Relaxed surfaces of PbTiO3 (P4mm)

Miller indices refer to the conventional cell with roughly a = 3.8 Å, c = 4.5 Å. A slab's termination, or an adsorbate's site, needn't be the most stable one. Unless it was free, the lattice is the bulk crystal's, which may come from another functional.

A (210) slab (42 O, 14 Pb and 14 Ti atoms), relaxed in r2SCAN:
70
Lattice="8.5912 0 0 0 8.971 0 0 0 26.7277" pbc="T T F"
O 3.293 7.501 7.165
Pb 0.154 0.254 7.489
O 2.089 1.443 7.586
O 2.552 4.748 7.924
O 6.898 2.714 8.311
Ti 2.475 6.558 8.34
O 6.645 7.325 8.253
Ti 2.314 2.962 8.475
Pb 4.837 8.652 8.518
O 0.811 7.363 8.795
Pb 5.572 4.439 8.916
O 0.784 3.05 9.384
O 7.946 0.586 9.74
O 3.557 2.835 9.816
Ti 7.569 7.039 9.771
O 3.488 7.142 9.815
Ti 7.649 2.373 9.875
O 7.512 5.269 9.99
O 6.031 2.909 10.828
O 5.979 7.503 10.812
Pb 1.689 8.932 10.857
Pb 1.49 4.623 11.051
Ti 4.285 2.478 11.594
O 4.399 5.156 11.632
Ti 4.336 6.891 11.637
O 0.034 7.451 11.616
O 4.244 0.75 11.652
O 8.538 2.994 11.784
O 2.587 7.335 12.391
O 2.552 3.007 12.461
Pb 6.791 4.51 12.514
Pb 6.801 8.95 12.451
O 0.926 0.729 13.285
Ti 0.861 2.497 13.375
O 5.133 2.904 13.373
O 0.792 5.214 13.442
Ti 0.857 6.982 13.353
O 5.177 7.39 13.355
Pb 3.518 0.024 14.214
O 7.723 2.849 14.337
Pb 3.508 4.464 14.277
O 7.758 7.492 14.267
O 1.771 7.48 14.944
O 5.91 0.671 15.095
Ti 5.974 2.406 15.091
O 1.685 2.966 15.111
O 6.066 5.236 15.076
Ti 6.025 6.964 15.134
Pb 0.228 0.138 15.676
O 4.33 3.017 15.916
Pb 0.029 4.446 15.871
O 4.279 7.395 15.9
O 2.797 0.784 16.737
O 6.822 2.656 16.913
Ti 2.661 6.859 16.852
O 6.752 7.321 16.911
Ti 2.741 2.554 16.957
O 2.364 5.072 16.988
O 0.934 7.536 17.344
Pb 4.737 8.924 17.812
O 0.907 2.878 17.933
Pb 5.472 4.167 18.21
Ti 7.995 7.447 18.252
Ti 7.835 2.072 18.388
O 3.412 7.2 18.417
O 3.664 2.84 18.474
O 7.757 0.262 18.803
O 8.221 5.929 19.142
Pb 1.565 4.74 19.239
O 7.016 3.015 19.563
